Relaxed structures from a DFT study of interstitial N at the coherent twin boundary on (111) in Al (Fm-3m)

They can include metastable forms, forms that only their symmetry keeps from distorting, and reference structures, such as a clean host or a free molecule. Many lattices were held, and may come from another functional. Learned potentials proposed many of the starting structures, and made any amorphous part.

A periodic cell with the fault and a point defect at one site (192 Al and 1 N atoms), relaxed in r2SCAN:
193
Lattice="8.4618 -4.8854 0 0 9.7708 0 0 0 36.9409" pbc="T T T"
N 2.82 1.628 0.526
Al 5.641 -3.257 2.261
Al 8.43 -3.251 2.286
Al 4.24 -0.845 2.286
Al 7.042 -0.809 2.279
Al 5.672 1.635 2.286
Al 1.389 4.094 2.286
Al 4.252 4.094 2.286
Al 7.06 4.076 2.279
Al -0.001 6.513 2.261
Al 2.82 6.503 2.279
Al 1.4 8.926 2.286
Al 2.82 1.628 2.377
Al 7.055 -4.068 4.593
Al 5.636 -1.628 4.593
Al 8.448 -1.621 4.596
Al 1.403 0.81 4.595
Al 4.237 0.81 4.595
Al 7.047 0.818 4.593
Al 2.82 3.264 4.595
Al 5.654 3.264 4.596
Al 1.408 5.694 4.593
Al 4.232 5.694 4.593
Al 0.005 8.143 4.593
Al 2.82 8.127 4.596
Al 4.231 -2.443 6.893
Al 7.051 -2.444 6.893
Al 2.82 -0.003 6.894
Al 5.642 -0.002 6.896
Al 1.408 2.443 6.894
Al 4.232 2.443 6.894
Al 7.051 2.441 6.893
Al 0 4.886 6.893
Al 2.82 4.887 6.896
Al 5.64 4.886 6.893
Al 8.46 4.884 6.896
Al 1.409 7.328 6.893
Al 5.641 -3.257 9.217
Al 8.46 -3.257 9.21
Al 4.231 -0.816 9.21
Al 7.052 -0.815 9.213
Al 2.82 1.628 9.209
Al 5.641 1.628 9.21
Al 1.409 4.071 9.21
Al 4.231 4.071 9.21
Al 7.05 4.07 9.213
Al -0.001 6.513 9.217
Al 2.82 6.514 9.213
Al 1.41 8.955 9.21
Al 7.05 -2.443 11.529
Al 0 0 11.528
Al 2.82 -0.002 11.528
Al 5.641 0 11.528
Al 8.46 0 11.529
Al 1.408 2.443 11.528
Al 4.232 2.443 11.528
Al 7.052 2.443 11.529
Al 2.82 4.885 11.528
Al 5.642 4.886 11.529
Al 1.41 7.326 11.529
Al 4.231 7.326 11.529
Al 7.051 -4.071 13.822
Al 5.64 -1.629 13.822
Al 8.461 -1.629 13.825
Al 1.41 0.814 13.825
Al 4.23 0.814 13.825
Al 7.051 0.814 13.822
Al 2.82 3.256 13.825
Al 5.641 3.257 13.825
Al 1.409 5.699 13.822
Al 4.231 5.699 13.822
Al 0 8.142 13.822
Al 2.82 8.141 13.825
Al 5.641 -3.257 16.126
Al 1.41 -0.815 16.126
Al 4.23 -0.815 16.126
Al 7.05 -0.814 16.126
Al 0 1.628 16.126
Al 2.82 1.628 16.126
Al 5.641 1.628 16.126
Al 1.41 4.07 16.126
Al 4.231 4.07 16.126
Al 7.052 4.071 16.126
Al -0.001 6.513 16.126
Al 2.82 6.512 16.126
Al 4.23 -2.443 18.426
Al 7.052 -2.443 18.426
Al 0 0 18.426
Al 2.82 0 18.425
Al 5.64 0 18.426
Al 1.41 2.442 18.425
Al 4.23 2.442 18.425
Al 7.05 2.442 18.426
Al 0 4.884 18.426
Al 2.82 4.884 18.426
Al 5.641 4.884 18.426
Al 1.41 7.328 18.426
Al 2.82 -1.628 20.726
Al 5.641 -1.629 20.726
Al 1.41 0.814 20.724
Al 4.23 0.814 20.724
Al 7.051 0.813 20.726
Al 0 3.256 20.726
Al 2.82 3.256 20.724
Al 5.64 3.256 20.726
Al 8.461 3.257 20.726
Al 1.41 5.699 20.726
Al 4.23 5.699 20.726
Al 7.051 5.698 20.726
Al 5.641 -3.257 23.028
Al 1.41 -0.814 23.028
Al 4.23 -0.814 23.028
Al 7.051 -0.815 23.028
Al 0 1.628 23.028
Al 2.82 1.628 23.027
Al 5.64 1.628 23.028
Al 1.41 4.07 23.028
Al 4.23 4.07 23.028
Al 7.051 4.071 23.028
Al -0.001 6.513 23.028
Al 2.82 6.514 23.028
Al 7.05 -2.443 25.325
Al -0.001 -0.001 25.326
Al 2.82 -0.002 25.325
Al 5.641 -0.001 25.326
Al 1.409 2.443 25.325
Al 4.231 2.443 25.325
Al 7.052 2.442 25.325
Al -0.001 4.885 25.325
Al 2.82 4.885 25.326
Al 5.641 4.885 25.325
Al 1.409 7.327 25.325
Al 4.231 7.327 25.325
Al 7.052 -4.071 27.642
Al 2.82 -1.629 27.643
Al 5.64 -1.629 27.642
Al 1.409 0.813 27.644
Al 4.232 0.813 27.644
Al 7.05 0.814 27.642
Al -0.001 3.256 27.643
Al 2.82 3.258 27.644
Al 5.641 3.256 27.643
Al 1.41 5.698 27.642
Al 4.23 5.698 27.642
Al 0 8.142 27.642
Al 7.05 -2.442 29.957
Al 0 0 29.962
Al 2.82 -0.004 29.962
Al 5.64 0 29.962
Al 8.46 0 29.957
Al 1.406 2.444 29.962
Al 4.234 2.444 29.962
Al 7.052 2.443 29.957
Al 2.82 4.884 29.962
Al 5.642 4.886 29.957
Al 1.41 7.326 29.957
Al 4.23 7.326 29.957
Al 5.641 -3.257 32.256
Al 8.457 -3.256 32.262
Al 4.231 -0.819 32.262
Al 7.048 -0.813 32.254
Al 2.82 1.628 32.263
Al 5.645 1.63 32.262
Al 1.406 4.074 32.262
Al 4.234 4.074 32.262
Al 7.054 4.072 32.254
Al -0.001 6.513 32.256
Al 2.82 6.51 32.254
Al 1.409 8.951 32.262
Al 5.646 -1.637 34.565
Al 8.456 -1.626 34.561
Al 1.39 0.802 34.551
Al 4.25 0.802 34.551
Al 7.061 0.813 34.565
Al 8.456 3.248 34.565
Al 2.82 3.279 34.551
Al 5.646 3.259 34.561
Al 1.405 5.708 34.565
Al 4.235 5.708 34.565
Al 7.041 5.698 34.565
Al 2.82 8.136 34.561
Al 7.037 -2.444 36.891
Al 2.82 -0.116 36.857
Al 5.667 -0.016 36.875
Al 8.455 0.012 36.891
Al 7.065 2.441 36.891
Al 1.309 2.5 36.857
Al 4.331 2.5 36.857
Al 2.82 4.916 36.875
Al 5.647 4.897 36.891
Al 8.435 4.87 36.875
Al 1.402 7.316 36.891
Al 4.238 7.316 36.891

A periodic cell with the fault and a point defect at one site (192 Al and 1 N atoms), relaxed in r2SCAN:
193
Lattice="8.4618 -4.8854 0 0 9.7708 0 0 0 36.9409" pbc="T T T"
N 1.392 0.823 1.117
Al 8.427 -3.239 2.288
Al 4.236 -0.819 2.266
Al 7.046 -0.808 2.257
Al 2.843 1.643 2.283
Al 5.646 1.628 2.258
Al 8.456 1.623 2.258
Al 1.408 4.086 2.269
Al 4.232 4.077 2.258
Al 7.036 4.063 2.269
Al 2.822 6.508 2.258
Al 5.632 6.514 2.257
Al 1.407 8.928 2.283
Al 2.823 -1.63 4.58
Al 5.642 -1.631 4.568
Al 1.409 0.814 4.589
Al 4.232 0.811 4.58
Al 7.05 0.814 4.573
Al 0 3.26 4.581
Al 2.817 3.26 4.58
Al 5.636 3.255 4.571
Al 8.456 3.256 4.58
Al 1.408 5.703 4.571
Al 4.229 5.699 4.573
Al 7.047 5.696 4.581
Al 7.05 -2.444 6.878
Al 2.819 -0.001 6.875
Al 5.638 0.001 6.877
Al 8.459 -0.001 6.878
Al 1.408 2.443 6.875
Al 4.227 2.442 6.879
Al 7.051 2.443 6.878
Al 2.819 4.884 6.878
Al 5.64 4.886 6.878
Al 8.459 4.885 6.875
Al 1.408 7.329 6.879
Al 4.227 7.328 6.877
Al 8.457 -3.256 9.203
Al 4.229 -0.815 9.201
Al 7.05 -0.815 9.2
Al 2.821 1.629 9.203
Al 5.638 1.628 9.2
Al 8.459 1.629 9.2
Al 1.408 4.072 9.201
Al 4.228 4.07 9.2
Al 7.049 4.07 9.201
Al 2.818 6.515 9.2
Al 5.64 6.513 9.2
Al 1.408 8.954 9.203
Al 7.05 -2.443 11.519
Al 2.82 -0.001 11.521
Al 5.64 -0.001 11.52
Al 8.459 0.001 11.52
Al 1.408 2.444 11.521
Al 4.228 2.442 11.519
Al 7.048 2.441 11.52
Al 2.819 4.887 11.52
Al 5.638 4.885 11.52
Al 8.458 4.884 11.521
Al 1.408 7.328 11.519
Al 4.23 7.327 11.52
Al 5.639 -1.629 13.82
Al 8.459 -1.628 13.818
Al 1.408 0.814 13.818
Al 4.23 0.814 13.818
Al 7.049 0.814 13.821
Al 2.819 3.258 13.818
Al 5.639 3.257 13.82
Al 8.459 3.255 13.818
Al 1.408 5.7 13.82
Al 4.229 5.699 13.821
Al 7.048 5.699 13.818
Al 2.819 8.141 13.818
Al 8.458 -3.256 16.125
Al 4.227 -0.814 16.125
Al 7.049 -0.815 16.125
Al 2.82 1.629 16.125
Al 5.639 1.628 16.125
Al 8.46 1.628 16.125
Al 1.408 4.069 16.125
Al 4.229 4.07 16.125
Al 7.051 4.072 16.125
Al 2.818 6.514 16.125
Al 5.639 6.514 16.125
Al 1.408 8.955 16.125
Al 4.229 -2.443 18.427
Al 7.049 -2.443 18.427
Al 2.819 0 18.428
Al 5.639 -0.001 18.427
Al 8.461 -0.001 18.427
Al 1.409 2.442 18.428
Al 4.23 2.442 18.427
Al 7.05 2.443 18.427
Al 2.818 4.885 18.427
Al 5.64 4.884 18.427
Al 8.461 4.885 18.428
Al 1.409 7.327 18.427
Al 7.05 -4.071 20.729
Al 5.64 -1.629 20.73
Al 8.46 -1.63 20.729
Al 1.409 0.813 20.729
Al 4.23 0.814 20.729
Al 7.05 0.813 20.73
Al 2.82 3.256 20.729
Al 5.64 3.256 20.73
Al 1.409 5.699 20.73
Al 4.23 5.699 20.73
Al -0.001 8.141 20.729
Al 2.819 8.141 20.729
Al 1.409 -0.815 23.034
Al 4.23 -0.815 23.034
Al 7.051 -0.816 23.035
Al -0.001 1.627 23.034
Al 2.819 1.627 23.034
Al 5.639 1.628 23.035
Al 1.409 4.071 23.034
Al 4.23 4.07 23.035
Al 7.05 4.07 23.034
Al -0.001 6.514 23.035
Al 2.819 6.514 23.035
Al 5.641 6.513 23.035
Al 7.051 -2.444 25.336
Al 2.82 -0.001 25.336
Al 5.642 -0.001 25.336
Al 8.46 0 25.336
Al 1.41 2.442 25.336
Al 4.23 2.441 25.336
Al 7.051 2.44 25.336
Al 2.821 4.885 25.336
Al 5.639 4.885 25.336
Al 8.46 4.884 25.336
Al 1.41 7.328 25.336
Al 4.23 7.326 25.336
Al 5.642 -1.63 27.655
Al 1.41 0.813 27.655
Al 4.232 0.813 27.657
Al 7.051 0.813 27.654
Al -0.001 3.257 27.657
Al 2.821 3.257 27.657
Al 5.64 3.255 27.655
Al 8.46 3.255 27.657
Al 1.41 5.7 27.655
Al 4.23 5.698 27.654
Al 7.049 5.698 27.657
Al 2.821 8.14 27.657
Al 4.23 -2.443 29.975
Al 7.052 -2.444 29.974
Al 2.822 -0.002 29.976
Al 5.64 -0.002 29.975
Al 1.41 2.443 29.976
Al 4.23 2.441 29.974
Al 7.051 2.442 29.975
Al 0 4.884 29.975
Al 2.819 4.884 29.975
Al 5.641 4.884 29.975
Al 8.46 4.883 29.976
Al 1.41 7.328 29.974
Al 4.23 -0.815 32.277
Al 7.053 -0.816 32.276
Al 0 1.627 32.28
Al 2.82 1.627 32.28
Al 5.639 1.626 32.277
Al 1.41 4.07 32.277
Al 4.229 4.069 32.276
Al 7.051 4.07 32.277
Al 0 6.514 32.276
Al 2.82 6.514 32.277
Al 5.642 6.511 32.276
Al 1.41 8.955 32.28
Al 7.049 -4.071 34.579
Al 5.64 -1.629 34.587
Al 8.459 -1.629 34.579
Al 1.41 0.813 34.574
Al 4.232 0.814 34.579
Al 7.051 0.813 34.586
Al 2.822 3.257 34.579
Al 5.641 3.257 34.59
Al 1.409 5.698 34.59
Al 4.231 5.698 34.586
Al 0 8.139 34.579
Al 2.82 8.139 34.579
Al 7.037 -2.436 36.884
Al 2.84 -0.013 36.876
Al 5.647 -0.001 36.896
Al 8.456 0.006 36.898
Al 4.236 2.446 36.887
Al 7.046 2.435 36.897
Al 1.408 2.473 36.872
Al 2.823 4.892 36.897
Al 5.632 4.884 36.898
Al 8.433 4.87 36.872
Al 1.409 7.319 36.887
Al 4.233 7.321 36.896
